Relaxed structures: amorphous SiO2/HfO2 with an oxide layer of 75% C and 25% Ge

Each slab has the added oxide between SiO2 below and HfO2 above. Learned potentials melted, quenched and relaxed it. DFT then relaxed only its middle, for up to 12 steps.

A slab (C6Ge2Hf24O112Si24), relaxed in r2SCAN:
168
Lattice="10.5 0 0 0 10.5 0 0 0 30" pbc="T T F"
O 8.393 4.509 5.086
O 8.244 7.063 5.076
O 7.973 9.884 5.16
O 0.347 5.81 5.297
O 7.394 2.097 5.428
O 5.726 4.216 5.561
O 3.001 4.612 5.59
Si 9.213 5.822 5.612
O 9.852 1.128 5.764
Si 8.248 0.815 5.937
Si 7.237 3.66 5.864
Si 8.273 8.459 5.917
O 0.649 3.451 6.008
Si 1.443 4.853 6.1
O 4.195 2.248 6.197
Si 4.308 3.884 6.284
O 9.821 8.393 6.354
Si 0.405 1.994 6.644
O 1.873 1.411 6.895
O 9.158 5.789 7.239
O 1.326 9.439 7.164
Si 3.43 1.327 7.285
O 7.431 8.527 7.333
O 3.8 10.243 7.389
O 7.784 0.582 7.49
O 7.485 3.846 7.477
O 1.698 5.361 7.631
Si 0.031 8.687 7.757
O 4.382 4.26 7.888
O 10.147 2.132 8.04
O 3.086 7.684 7.951
Si 2.68 9.255 8.012
Si 8.338 4.94 8.335
Si 7.905 9.722 8.371
Si 1.965 6.646 8.57
O 0.535 7.417 8.627
O 9.495 9.501 8.701
O 3.798 1.893 8.757
Si 4.307 3.35 9.244
O 7.431 5.965 9.183
O 9.347 4.212 9.38
Si 9.859 2.679 9.494
O 2.126 9.649 9.495
O 7.11 9.74 9.773
O 5.73 3.319 10.043
O 2.496 6.337 10.053
O 8.703 1.789 10.19
O 3.211 3.833 10.324
O 0.702 2.505 10.374
O 5.562 7.363 10.401
Si 6.96 6.53 10.612
Si 2.208 9.507 11.1
O 7.993 7.698 11.19
Si 7.423 9.251 11.312
O 3.825 9.489 11.291
Si 6.12 3.702 11.59
O 6.76 5.221 11.59
Si 2.55 6.696 11.637
Si 4.859 8.279 11.58
O 1.649 8.08 11.718
O 1.426 0.262 11.755
Si 8.47 1.588 11.781
Si 0.928 1.814 11.828
Si 3.108 3.864 11.944
O 8.202 10.49 12.026
O 7.221 2.603 12.156
O 6.099 9.069 12.245
O 3.971 7.142 12.312
O 4.687 3.723 12.419
O 2.331 5.253 12.363
O 9.924 1.88 12.518
O 2.142 2.668 12.508
O 6.379 6.831 14.397
O 10.076 9.22 14.46
C 6.827 5.788 14.613
O 7.273 4.748 14.812
C 9.385 9.858 15.12
O 4.472 3.563 15.429
O 8.626 0.034 15.709
O 3.513 8.018 15.669
O 1.19 0.964 15.845
C 2.276 0.716 16.139
C 3.161 7.149 16.347
O 3.373 0.51 16.379
C 4.367 3.403 16.565
O 9.631 3.05 16.74
O 8.266 7.528 16.742
O 2.771 6.25 16.996
C 0.139 3.293 17.264
O 0.366 8.91 17.406
O 5.598 6.444 17.495
O 0.047 5.998 17.596
Ge 9.809 7.55 17.624
O 6.341 9.388 17.609
O 6.595 2.053 17.706
O 4.168 3.264 17.706
Ge 6.769 7.682 17.659
Hf 7.633 0.47 17.765
O 1.162 3.507 17.78
O 9.365 0.427 18.623
Hf 1.447 5.796 19.044
O 1.691 0.546 19.252
O 9.317 8.063 19.254
O 4.438 0.557 19.404
Hf 0.254 9.713 19.394
Hf 5.557 2.28 19.488
O 6.334 4.218 19.543
O 6.736 7.639 19.494
O 3.316 5.19 19.607
Hf 5.191 5.928 19.568
O 6.915 0.445 19.69
O 1.449 7.622 19.765
O 4.166 7.798 19.794
Hf 5.436 9.393 20.055
O 3.746 2.725 20.449
O 0.887 4.644 20.443
O 8.604 5.779 20.475
O 8.674 2.527 20.606
Hf 2.821 0.867 20.783
Hf 8.278 7.702 20.973
Hf 7.722 4.204 21.171
O 9.364 9.807 21.181
Hf 7.994 0.873 21.33
Hf 2.808 8.04 21.284
O 6.258 2.366 21.417
Hf 2.569 4.095 21.394
O 1.422 9.621 21.439
O 3.994 9.7 21.419
O 5.542 5.905 21.46
O 6.723 9.2 21.666
O 1.652 2.292 21.834
O 2.281 6.237 22.05
O 7.584 6.701 22.616
O 9.844 7.736 22.614
O 9.226 3.769 22.865
O 4.148 4.194 23.024
O 6.779 0.813 23.133
O 6.676 4.26 23.142
O 4.215 7.664 23.148
Hf 0.073 9.725 23.098
O 4.165 0.815 23.184
O 9.486 0.917 23.161
Hf 0.724 6.284 23.349
O 1.394 4.287 23.367
Hf 5.656 2.541 23.519
Hf 5.762 6.074 23.549
Hf 0.323 2.485 23.626
O 1.466 0.628 23.691
O 1.488 8.232 23.897
Hf 5.562 9.754 23.862
Hf 8.337 7.496 24.221
O 6.361 8.023 24.351
Hf 8.248 4.188 24.545
O 9.64 5.92 24.557
Hf 8.116 0.874 24.698
Hf 2.942 4.29 24.669
O 9.076 9.396 24.66
Hf 3.041 1.011 24.83
Hf 3.182 7.637 24.806
O 7.01 2.627 25.028
O 7.21 5.862 25.047
O 4.289 2.611 25.06
O 4.367 5.902 25.068
O 1.912 6.046 25.11
O 9.485 2.544 25.179
O 1.811 2.62 25.232
O 3.743 9.592 25.255
O 6.5 10.431 25.437

A slab (C6Ge2Hf24O112Si24), relaxed in r2SCAN:
168
Lattice="10.5 0 0 0 10.5 0 0 0 30" pbc="T T F"
O 4.413 2.258 5.237
O 3.94 5.146 5.287
O 2.058 3.404 5.426
O 4.41 7.723 5.541
O 5.436 10.142 5.628
O 2.868 0.084 5.698
O 1.858 6.798 5.697
O 9.622 7.086 5.745
Si 3.628 3.621 5.771
O 0.536 1.276 5.935
O 7.02 7.79 5.903
Si 4.308 0.776 5.986
Si 3.434 6.524 6.023
O 0.703 9.109 6.116
Si 5.616 8.594 6.192
O 10.113 3.799 6.267
Si 0.883 2.815 6.355
O 7.891 5.193 6.376
Si 0.564 7.515 6.373
Si 1.424 10.497 6.434
Si 8.194 6.815 6.497
Si 8.693 3.921 7.04
O 8.135 2.381 7.088
O 3.928 3.719 7.36
O 4.317 1.161 7.577
O 3.536 6.479 7.633
O 5.439 8.671 7.809
O 1.507 2.741 7.871
O 0.491 7.145 7.969
O 1.609 0.13 8.056
O 6.822 0.281 8.106
O 8.406 7.182 8.077
Si 4.563 2.6 8.315
Si 7.302 1.797 8.372
O 6.127 2.892 8.412
O 8.848 4.271 8.601
Si 1.221 1.483 8.858
O 10.119 1.459 9.036
Si 9.74 7.282 9.016
Si 6.03 9.64 8.959
Si 3.937 6.584 9.254
O 5.504 6.016 9.428
O 3.967 2.845 9.777
O 4.819 10.222 9.813
O 7.8 1.839 9.907
O 6.984 8.784 9.944
O 9.789 8.631 9.969
Si 9.015 4.611 10.143
O 3.08 5.362 10.056
O 9.773 6.054 10.13
O 3.841 7.956 10.11
O 1.816 1.457 10.319
Si 9.323 1.79 10.391
Si 3.703 4.066 10.814
O 7.541 4.714 10.764
Si 6.164 5.534 10.831
O 9.715 3.313 10.9
Si 4.124 9.501 11.15
O 9.465 0.505 11.36
Si 9.527 9.371 11.408
Si 6.766 8.384 11.498
O 5.071 4.562 11.555
Si 2.648 1.587 11.697
O 3.932 0.658 11.754
O 6.558 6.803 11.766
O 2.839 3.216 11.947
O 2.79 9.024 12.093
O 5.443 9.079 12.091
O 8.18 8.838 12.173
O 0.221 9.091 12.464
O 1.635 0.896 12.803
Si 1.623 9.763 12.902
O 9.701 1.919 13.866
O 4.417 6.119 13.887
C 4.59 7.184 14.308
O 4.073 3.249 14.518
C 3.077 3.818 14.496
O 7.839 4.101 14.47
O 1.708 9.534 14.534
O 2.06 4.406 14.57
O 4.769 8.222 14.803
O 5.478 0.662 14.925
C 9.217 1.558 14.866
O 8.766 7.571 15.382
C 7.403 4.288 15.51
C 5.957 0.003 15.725
O 1.615 6.964 15.683
O 8.737 1.227 15.891
Ge 1.677 8.694 15.986
C 8.458 7.866 16.445
O 6.942 4.496 16.572
Ge 1.612 5.5 16.598
O 6.474 9.835 16.551
O 0.212 4.473 16.764
O 3.069 9.209 16.927
O 3.207 4.908 16.971
O 0.318 9.085 17.051
O 8.097 8.123 17.539
O 1.314 6.075 18.424
O 8.66 3.04 18.527
O 5.246 0.554 18.587
O 1.711 0.686 18.635
O 5.248 3.205 18.591
Hf 10.361 4.299 18.734
O 8.651 5.598 18.676
O 5.428 5.71 18.678
Hf 3.448 9.939 18.669
O 8.708 0.081 18.775
Hf 3.656 4.439 18.826
O 1.791 3.517 18.874
Hf 7.008 4.255 18.932
Hf 6.794 9.739 18.917
Hf 0.181 9.783 18.872
O 4.937 8.592 19.158
O 2.064 8.748 19.558
O 10.185 8.101 19.912
Hf 8.75 1.696 20.132
Hf 1.515 6.968 20.145
O 7.176 8.104 20.075
Hf 5.184 1.838 20.198
Hf 1.76 1.963 20.218
Hf 8.717 6.814 20.227
Hf 5.374 6.949 20.166
O 10.393 2.88 20.331
O 7.003 2.874 20.431
O 3.426 5.976 20.42
O 3.564 3.041 20.495
O 6.881 0.329 20.613
O 3.499 0.469 20.622
O 10.456 5.597 20.647
O 10.498 0.407 20.671
O 6.974 5.572 20.68
O 1.71 1.55 22.305
O 5.211 1.548 22.303
O 8.712 1.547 22.303
O 1.71 6.8 22.312
O 5.21 6.798 22.307
O 8.715 6.797 22.31
O 1.712 4.274 22.505
O 5.211 4.274 22.503
O 8.714 4.272 22.503
O 1.713 9.523 22.502
O 5.213 9.522 22.5
O 8.716 9.521 22.502
Hf 3.463 0.137 22.788
Hf 6.965 0.135 22.787
Hf 10.464 0.137 22.789
Hf 3.462 5.388 22.796
Hf 6.963 5.386 22.794
Hf 10.463 5.388 22.797
Hf 1.712 2.8 23.891
Hf 5.212 2.798 23.889
Hf 8.713 2.798 23.889
Hf 1.713 8.053 23.895
Hf 5.213 8.051 23.891
Hf 8.715 8.05 23.893
O 3.465 1.506 24.258
O 6.962 1.506 24.257
O 10.46 1.505 24.262
O 3.461 3.946 24.319
O 6.962 3.946 24.317
O 10.463 3.946 24.319
O 3.468 6.757 24.267
O 6.96 6.758 24.262
O 10.461 6.755 24.271
O 3.462 9.199 24.315
O 6.964 9.199 24.314
O 10.465 9.197 24.318

A slab (C6Ge2Hf24O112Si24), relaxed in r2SCAN:
168
Lattice="10.5 0 0 0 10.5 0 0 0 30" pbc="T T F"
O 0.461 9.756 5.159
O 0.655 1.933 5.264
O 9.621 7.134 5.354
O 3.019 0.403 5.592
O 9.746 4.379 5.658
Si 1.363 0.512 5.768
O 8.379 9.39 5.843
Si 9.87 8.713 5.853
Si 10.28 2.947 6.249
Si 9.252 5.818 6.302
O 5.738 10.232 6.272
Si 4.124 10.233 6.649
O 7.651 5.815 6.707
O 3.642 8.702 6.71
O 8.962 2.128 6.787
O 4.944 6.432 6.786
Si 7.14 9.61 6.9
O 2.16 6.698 7.249
O 0.056 8.493 7.305
O 1.25 0.537 7.385
Si 3.674 7.267 7.421
Si 6.43 6.566 7.5
O 0.745 3.134 7.565
O 6.796 8.162 7.563
O 10.139 5.967 7.658
Si 0.728 7.141 7.901
O 7.773 0.113 8.013
O 4.055 0.388 8.143
Si 8.644 1.46 8.239
Si 0.999 1.764 8.421
O 10.053 1.297 9.024
O 6.143 5.999 9.022
O 3.961 7.389 9.016
O 7.632 2.363 9.089
O 2.344 2.049 9.26
O 1.119 7.612 9.428
Si 3.776 1.279 9.453
O 5.121 2.158 9.666
O 8.876 7.103 9.778
Si 4.791 6.347 9.975
Si 6.607 2.175 10.322
C 8.215 7.93 10.252
O 9.383 4.084 10.406
O 3.567 5.324 10.449
O 3.496 0.379 10.738
O 7.541 8.748 10.719
Si 1.339 8.04 10.978
O 6.991 0.821 11.178
O 1.348 3.986 11.247
O 0.191 1.691 11.335
O 6.932 3.456 11.266
O 0.204 9.247 11.277
Si 10.418 3.283 11.434
O 5.437 6.78 11.406
Si 8.277 4.277 11.626
Si 2.338 5.223 11.554
O 2.717 8.69 11.593
O 1.424 6.564 11.705
Si 0.149 0.228 12.063
O 7.751 5.723 12.135
Si 3 10.213 12.106
O 4.547 2.55 12.169
O 9.359 3.579 12.691
Si 6.25 6.12 12.665
O 1.606 0.225 12.802
Ge 7.531 0.363 12.79
O 9.285 0.333 12.942
O 3.016 4.768 12.972
O 4.151 0.097 13.198
Si 4.296 3.816 13.208
O 5.569 4.778 13.232
Si 4.863 1.536 13.46
O 7.248 9.303 13.461
O 6.453 1.353 13.78
O 6.289 7.066 13.952
O 4.272 2.726 14.458
Si 6.703 8.426 14.7
O 2.27 8.181 14.757
O 5.357 9.049 15.377
C 1.821 8.993 15.459
O 0.289 2.127 15.622
O 7.809 8.16 15.844
O 4.475 5.721 15.94
O 1.328 9.784 16.157
O 4.055 0.093 16.265
C 10.153 1.448 16.3
C 5.119 10.006 16.324
C 3.454 5.773 16.469
C 4.265 2.769 16.914
O 3.112 2.891 16.868
O 9.475 0.75 16.958
O 5.426 2.704 16.971
O 2.422 5.818 17.012
O 6.053 10.176 17.197
O 9.216 6.388 17.494
Ge 8.105 7.691 17.494
O 8.409 9.053 18.587
O 6.937 7.094 18.713
O 0.772 4.224 18.954
O 4.074 9.525 19.037
O 7.682 1.28 19.142
O 0.702 1.468 19.066
O 4.109 1.503 19.104
O 4.213 4.277 19.051
O 7.667 4.427 19.073
O 4.148 6.734 19.107
O 0.738 9.502 19.052
Hf 5.762 0.318 19.203
Hf 9.638 5.381 19.213
O 0.813 6.711 19.2
Hf 9.536 0.21 19.36
Hf 2.415 0.171 19.461
Hf 5.871 5.415 19.455
Hf 2.462 5.457 19.457
Hf 7.7 2.855 20.532
Hf 4.205 8.13 20.529
Hf 7.713 8.108 20.53
O 6.084 9.296 20.517
Hf 0.697 2.852 20.55
Hf 4.193 2.872 20.601
Hf 0.687 8.139 20.57
O 9.468 3.936 20.745
O 9.288 6.694 20.811
O 2.435 4.001 20.868
O 5.95 3.985 20.891
O 2.434 9.243 20.897
O 9.392 9.296 20.863
O 2.428 1.459 21.04
O 5.885 1.488 20.984
O 9.47 1.458 21.011
O 5.99 6.737 21.032
O 2.497 6.732 21.061
O 0.69 2.616 22.688
O 4.187 2.617 22.685
O 7.689 2.618 22.686
O 0.692 7.869 22.681
O 4.19 7.867 22.683
O 7.692 7.869 22.682
O 0.689 0.089 22.882
O 4.189 0.09 22.878
O 7.691 0.092 22.88
O 0.686 5.341 22.882
O 4.19 5.341 22.881
O 7.687 5.34 22.88
Hf 2.439 1.204 23.169
Hf 5.94 1.205 23.167
Hf 9.441 1.206 23.171
Hf 2.438 6.454 23.166
Hf 5.939 6.456 23.167
Hf 9.437 6.454 23.168
Hf 0.688 3.868 24.272
Hf 4.189 3.868 24.27
Hf 7.686 3.868 24.27
Hf 0.689 9.116 24.269
Hf 4.189 9.118 24.268
Hf 7.69 9.119 24.268
O 2.439 2.573 24.642
O 5.938 2.572 24.64
O 9.44 2.574 24.643
O 2.438 7.823 24.637
O 5.941 7.824 24.638
O 9.439 7.823 24.639
O 2.438 5.014 24.693
O 5.938 5.014 24.695
O 9.435 5.014 24.696
O 2.44 10.264 24.695
O 5.939 10.264 24.692
O 9.438 10.265 24.697

A slab (C6Ge2Hf24O112Si24), relaxed in r2SCAN:
168
Lattice="10.5 0 0 0 10.5 0 0 0 30" pbc="T T F"
O 3.448 8.718 5.136
O 0.634 7.739 5.29
O 6.03 9.548 5.265
O 8.596 8.468 5.624
O 4.009 0.845 5.732
Si 4.506 9.771 5.847
O 7.993 0.663 5.897
Si 2.166 7.961 5.861
O 9.42 3.087 6.015
Si 7.485 9.611 6.038
O 9.349 5.873 6.107
O 2.666 6.396 6.087
O 3.148 3.468 6.199
Si 9.773 7.464 6.18
O 10.472 0.589 6.281
Si 9.185 1.55 6.575
Si 3.411 1.947 6.794
Si 9.834 4.478 6.821
Si 2.521 4.906 6.796
O 0.948 4.583 6.969
O 1.863 9.152 6.976
Si 1.078 0.036 7.337
O 4.611 9.432 7.444
O 2.069 1.305 7.453
O 7.209 9.273 7.601
O 10.144 7.732 7.757
O 4.399 2.02 8.092
O 8.902 1.745 8.175
O 3.348 5.159 8.153
O 9.188 4.302 8.309
Si 5.838 8.989 8.399
O 0.243 10.16 8.677
O 5.655 7.423 8.787
Si 10.4 8.624 9.089
Si 9.092 2.961 9.243
Si 3.981 1.999 9.656
Si 3.272 4.945 9.737
O 5.906 9.828 9.773
O 9.069 8.468 10
O 10.457 2.782 10.123
O 3.235 3.374 10.058
O 1.137 8.226 10.08
O 2.993 0.805 10.187
O 1.875 5.539 10.239
Si 5.767 6.699 10.233
O 7.889 3.013 10.34
O 7.216 5.989 10.321
O 4.555 5.656 10.423
O 5.32 1.912 10.543
O 9.823 5.646 10.926
Si 6.169 9.395 11.314
O 5.706 7.84 11.408
Si 0.857 5.569 11.479
Si 8.314 5.851 11.502
Si 8.898 8.636 11.615
Si 0.225 2.712 11.736
Si 1.23 8.468 11.701
Si 2.561 0.702 11.768
O 7.697 9.672 11.785
Si 7.846 3.051 11.989
O 1.173 1.462 12.078
Si 5.27 1.478 12.107
O 2.353 9.593 12.078
O 0.92 4.121 12.241
O 10.315 9.105 12.215
O 1.29 6.932 12.31
O 8.418 7.246 12.324
O 5.381 10.372 12.294
O 7.828 4.621 12.43
O 9.288 2.461 12.465
O 3.697 1.596 12.585
O 6.569 2.29 12.667
O 3.664 4.303 13.889
C 2.966 3.764 14.625
O 10.092 5.558 14.605
C 9.873 6.666 14.877
C 6.58 7.807 15.107
O 9.638 7.771 15.142
O 6.611 8.966 15.074
O 3.808 0.217 15.191
O 6.553 6.644 15.154
O 3.739 7.758 15.178
O 2.221 3.261 15.383
O 4.906 2.139 15.687
C 4.457 1.065 15.952
O 2.076 6.062 16.333
Ge 3.796 6.407 16.352
Hf 3.431 9.213 16.531
O 1.423 9.148 16.811
O 4.312 4.863 17.05
O 4.535 0.484 17.219
O 10.386 3.756 17.426
Hf 1.652 4.458 17.416
O 4.531 7.695 17.427
C 0.743 8.954 17.883
O 0.041 7.903 18.013
O 2.662 3.205 18.691
O 7.925 3.207 18.827
O 0.803 9.811 18.842
O 3.335 9.414 18.899
O 0.904 5.49 18.979
Hf 4.587 4.451 19.119
O 5.322 2.516 19.208
Hf 9.593 4.249 19.211
O 3.347 6.112 19.168
O 5.905 6.06 19.191
O 8.827 6.188 19.211
O 5.862 9.461 19.192
Hf 4.682 0.615 19.31
O 8.672 9.272 19.281
Hf 4.607 7.725 19.483
O 10.451 2.213 19.745
Ge 9.536 7.791 19.661
C 9.942 1.284 20.449
Hf 7.058 2.713 20.495
Hf 1.989 9.518 20.506
O 3.02 0.884 20.551
Hf 2.05 2.777 20.595
Hf 1.955 5.999 20.613
Hf 7.248 9.437 20.648
O 8.708 1.107 20.653
Hf 7.288 5.966 20.697
O 0.527 7.787 20.769
O 3.237 4.305 20.89
O 3.066 7.87 20.918
O 6.031 0.761 20.986
O 5.837 4.312 21.025
O 8.396 4.278 21.016
O 0.334 0.548 21.082
O 0.637 4.262 21.086
O 8.39 7.696 21.145
O 5.887 7.801 21.121
O 1.729 6.024 22.745
O 6.978 6.028 22.748
O 1.728 9.527 22.749
O 1.726 2.535 22.75
O 6.976 2.525 22.751
O 6.979 9.521 22.75
O 4.451 2.525 22.944
O 9.699 2.53 22.942
O 4.453 6.025 22.941
O 9.702 6.027 22.938
O 4.453 9.524 22.941
O 9.704 9.53 22.944
Hf 0.317 0.781 23.234
Hf 5.567 0.774 23.235
Hf 0.32 4.279 23.232
Hf 5.568 4.276 23.234
Hf 0.32 7.776 23.229
Hf 5.571 7.774 23.234
Hf 2.983 2.526 24.333
Hf 8.233 2.527 24.334
Hf 2.984 6.024 24.33
Hf 8.236 6.025 24.331
Hf 2.984 9.524 24.332
Hf 8.234 9.525 24.333
O 1.69 0.782 24.703
O 6.94 0.776 24.704
O 1.691 4.282 24.707
O 6.942 4.279 24.704
O 1.692 7.776 24.701
O 6.943 7.777 24.708
O 4.13 0.773 24.757
O 9.381 0.778 24.759
O 4.133 4.275 24.758
O 9.384 4.277 24.757
O 4.133 7.774 24.758
O 9.384 7.775 24.754

A slab (C6Ge2Hf24O112Si24), relaxed in r2SCAN:
168
Lattice="10.5 0 0 0 10.5 0 0 0 30" pbc="T T F"
O 0.962 0.732 5.318
O 6.463 9.793 5.264
O 8.982 10.395 5.325
O 3.79 0.089 5.546
O 8.366 7.775 5.502
O 9.45 2.54 5.566
O 7.145 3.904 5.645
Si 7.912 9.303 5.843
Si 9.97 1.032 5.926
O 9.337 5.275 5.875
O 4.889 5.607 5.948
O 4.597 8.189 5.993
Si 5.062 9.721 6.102
Si 2.286 0.317 6.182
O 4.737 3.018 6.188
Si 8.681 3.822 6.213
Si 5.747 4.28 6.38
Si 9.066 6.73 6.557
Si 4.341 6.861 6.853
O 0.046 7.358 6.887
O 1.889 9.407 6.894
O 2.49 1.681 7.056
O 2.732 6.909 7.199
Si 3.699 2.698 7.378
O 9.979 0.842 7.541
Si 1.471 7.931 7.451
O 7.829 9.237 7.477
O 5.452 10.163 7.642
O 8.748 3.639 7.833
O 8.011 6.479 7.817
O 3.157 4.156 7.918
O 6.177 4.528 7.931
O 5.326 6.929 8.163
Si 6.609 5.971 8.538
Si 6.807 9.943 8.532
O 4.516 2.015 8.597
O 0.675 4.201 8.557
O 7.713 0.713 9.018
Si 9.35 0.785 9.038
O 1.269 8.121 9.018
Si 9.738 3.695 9.109
Si 2.148 4.211 9.182
O 9.751 2.197 9.751
O 9.94 9.968 9.799
O 6.333 9.156 9.852
O 2.439 2.83 10.008
Si 4.007 2.374 10.105
O 6.82 6.035 10.121
O 9.376 4.809 10.219
O 2.389 5.46 10.182
Si 0.382 8.708 10.217
O 4.856 3.675 10.602
O 10.025 7.438 10.771
O 4.104 1.24 11.254
Si 9.78 5.926 11.332
O 1.481 9.225 11.274
Si 5.812 9.147 11.387
O 4.194 8.996 11.533
Si 6.915 6.316 11.714
Si 2.24 5.601 11.806
O 6.224 0.074 12.089
O 0.634 5.405 12.114
O 6.51 7.849 12.058
Si 4.854 4.096 12.176
O 8.432 6.03 12.238
Si 2.721 8.684 12.151
O 2.647 7.075 12.294
O 5.874 5.309 12.438
O 3.3 4.563 12.519
Si 5.087 1.156 12.576
O 5.384 2.732 12.918
O 2.447 9.421 13.565
O 4.577 0.569 13.987
O 10.438 2.039 14.58
O 0.426 7.513 14.837
Ge 3.434 10.07 14.823
O 7.805 8.559 15.019
O 4.911 4.639 15.115
O 7.4 2.314 15.163
C 3.918 5.121 15.481
C 10.194 2.552 15.584
O 2.69 0.917 15.747
O 3.883 8.648 15.689
C 8.364 9.334 15.681
O 2.899 5.579 15.804
C 0.432 6.939 15.836
C 6.628 2.468 16.006
O 8.987 10.091 16.312
O 9.949 3.083 16.595
O 5.839 2.636 16.847
O 0.407 6.344 16.838
C 2.01 0.881 16.885
Ge 5.037 8.367 17.002
O 5.515 6.717 17.121
O 6.076 9.752 17.071
O 1.552 10.274 17.282
O 1.872 1.99 17.474
O 4.352 8.615 18.656
O 7.277 1.217 18.83
O 7.195 4.524 18.783
O 1.894 4.691 18.83
O 10.191 1.102 18.928
O 4.697 1.186 18.935
O 4.687 4.503 18.916
O 9.917 4.627 18.885
O 1.802 8.008 18.886
O 9.782 8.08 18.877
Hf 0.654 2.988 19.026
Hf 6.027 6.181 19.052
O 6.904 8.089 19.067
Hf 0.562 9.675 19.1
Hf 6.064 10.023 19.128
Hf 6.022 2.856 19.254
Hf 0.708 6.33 19.267
O 2.211 2.694 20.29
Hf 3.302 4.609 20.331
Hf 3.29 8.15 20.327
O 2.183 10.062 20.27
Hf 8.671 1.138 20.366
Hf 8.569 4.592 20.392
Hf 8.445 8.089 20.411
Hf 3.466 1.107 20.476
O 7.449 6.269 20.623
O 4.689 6.477 20.638
O 7.514 9.947 20.615
O 7.46 2.86 20.71
O 2.19 6.357 20.694
O 10.028 2.898 20.8
O 10 9.837 20.845
O 4.728 2.88 20.899
O 9.971 6.359 20.866
O 4.725 9.849 20.862
O 3.587 1.127 22.518
O 8.84 1.132 22.504
O 3.587 4.616 22.525
O 8.84 4.628 22.504
O 3.59 8.114 22.517
O 8.842 8.126 22.501
O 0.865 1.128 22.713
O 6.11 1.128 22.701
O 0.865 4.626 22.716
O 6.112 4.626 22.707
O 0.868 8.129 22.708
O 6.114 8.124 22.698
Hf 4.992 2.876 23.003
Hf 10.249 2.878 22.996
Hf 4.995 6.374 23.003
Hf 10.251 6.378 22.992
Hf 4.997 9.874 22.995
Hf 10.252 9.878 22.993
Hf 2.332 1.124 24.105
Hf 7.581 1.129 24.087
Hf 2.33 4.623 24.109
Hf 7.584 4.629 24.089
Hf 2.332 8.123 24.102
Hf 7.583 8.128 24.084
O 1.18 2.876 24.533
O 3.623 2.869 24.482
O 6.432 2.878 24.523
O 8.871 2.882 24.461
O 1.18 6.378 24.529
O 3.623 6.373 24.477
O 6.433 6.381 24.523
O 8.872 6.382 24.456
O 1.181 9.876 24.53
O 3.624 9.87 24.466
O 6.432 9.878 24.516
O 8.871 9.879 24.454
